Relaxed crystal structures

Ba3SnP3 (P21/c), relaxed in r2SCAN+rVV10:
{"group": "P2_1/c", "cell": {"a": 8.819, "b": 12.697, "c": 8.625, "beta": 114.23}, "sites": [["Ba", "4e", 0.0001, 0.1648, 0.0088], ["Ba", "4e", 0.2321, 0.5696, 0.2016], ["Ba", "4e", 0.4396, 0.2053, 0.821], ["Sn", "4e", 0.3354, 0.5062, 0.8616], ["P", "4e", 0.1664, 0.1322, 0.433], ["P", "4e", 0.2574, 0.6972, 0.8749], ["P", "4e", 0.3407, 0.0314, 0.0806]]}

Ba5P4 (Cmce), relaxed in r2SCAN+rVV10:
{"group": "Cmce", "cell": {"a": 16.526, "b": 8.346, "c": 8.429}, "sites": [["Ba", "4a", 0, 0, 0], ["Ba", "16g", 0.1471, 0.1686, 0.3359], ["P", "8d", 0.1975, 0, 0], ["P", "8f", 0, 0.0977, 0.5961]]}

BaP2 (P21/c), relaxed in r2SCAN+rVV10:
{"group": "P2_1/c", "cell": {"a": 6.372, "b": 12.17, "c": 7.711, "beta": 126.73}, "sites": [["Ba", "2a", 0, 0, 0], ["Ba", "4e", 0.2731, 0.1611, 0.6666], ["P", "4e", 0.1764, 0.7054, 0.3473], ["P", "4e", 0.32, 0.6263, 0.9686], ["P", "4e", 0.4319, 0.6075, 0.3045]]}

Ba3Sn2 (P43212), relaxed in r2SCAN+rVV10:
{"group": "P4_32_12", "cell": {"a": 6.625, "c": 17.911}, "sites": [["Ba", "4a", 0.1764, 0.1764, 0], ["Ba", "8b", 0.083, 0.3394, 0.3856], ["Sn", "8b", 0.0851, 0.1733, 0.7974]]}

BaSnP (P4/nmm), relaxed in r2SCAN+rVV10:
{"group": "P4/nmm", "origin": 2, "cell": {"a": 4.591, "c": 9.147}, "sites": [["Ba", "2c", 0.25, 0.25, 0.1751], ["Sn", "2c", 0.25, 0.25, 0.5563], ["P", "2c", 0.25, 0.25, 0.8236]]}

BaSn2P2 (R-3m), relaxed in r2SCAN+rVV10:
{"group": "R-3m", "cell": {"a": 4.068, "c": 33.351}, "sites": [["Ba", "3a", 0, 0, 0], ["Sn", "6c", 0, 0, 0.438], ["P", "6c", 0, 0, 0.2691]]}

Ba3Sn2P4 (P21/c), relaxed in r2SCAN+rVV10:
{"group": "P2_1/c", "cell": {"a": 7.906, "b": 19.331, "c": 7.878, "beta": 112.82}, "sites": [["Ba", "4e", 0.1813, 0.1955, 0.0515], ["Ba", "4e", 0.233, 0.0614, 0.5481], ["Ba", "4e", 0.2968, 0.688, 0.9302], ["Sn", "4e", 0.2276, 0.5055, 0.5542], ["Sn", "4e", 0.3542, 0.6203, 0.413], ["P", "4e", 0.0268, 0.5571, 0.7099], ["P", "4e", 0.0694, 0.6793, 0.1989], ["P", "4e", 0.4421, 0.1897, 0.8166], ["P", "4e", 0.4688, 0.072, 0.2811]]}

Ba4P3 (Pbam), relaxed in r2SCAN+rVV10:
{"group": "Pbam", "cell": {"a": 12.553, "b": 13.217, "c": 11.294}, "sites": [["Ba", "4e", 0, 0, 0.1827], ["Ba", "4g", 0.1068, 0.2934, 0], ["Ba", "4g", 0.2255, 0.5829, 0], ["Ba", "4h", 0.1227, 0.1296, 0.5], ["Ba", "8i", 0.096, 0.7367, 0.2815], ["Ba", "8i", 0.172, 0.4336, 0.3182], ["P", "4f", 0, 0.5, 0.1014], ["P", "4g", 0.1371, 0.8609, 0], ["P", "4h", 0.0333, 0.5792, 0.5], ["P", "4h", 0.1373, 0.887, 0.5], ["P", "8i", 0.1648, 0.1785, 0.236]]}

Ba3P14 (P21/c), relaxed in r2SCAN+rVV10:
{"group": "P2_1/c", "cell": {"a": 6.536, "b": 13.008, "c": 11.891, "beta": 122.7}, "sites": [["Ba", "2a", 0, 0, 0], ["Ba", "4e", 0.17, 0.1506, 0.3784], ["P", "4e", 0.0561, 0.1494, 0.6479], ["P", "4e", 0.2641, 0.2242, 0.1409], ["P", "4e", 0.29, 0.009, 0.6868], ["P", "4e", 0.3049, 0.0852, 0.8595], ["P", "4e", 0.3677, 0.716, 0.7244], ["P", "4e", 0.3814, 0.6841, 0.547], ["P", "4e", 0.4019, 0.5645, 0.816]]}

Ba3P2 (I-42d), relaxed in r2SCAN+rVV10:
{"group": "I-42d", "cell": {"a": 9.775, "c": 29.275}, "sites": [["Ba", "16e", 0.0633, 0.1862, 0.0653], ["Ba", "16e", 0.0692, 0.188, 0.3909], ["Ba", "16e", 0.0851, 0.1622, 0.7319], ["P", "8c", 0, 0, 0.1652], ["P", "8d", 0.3783, 0.25, 0.125], ["P", "16e", 0.138, 0.2399, 0.2885]]}
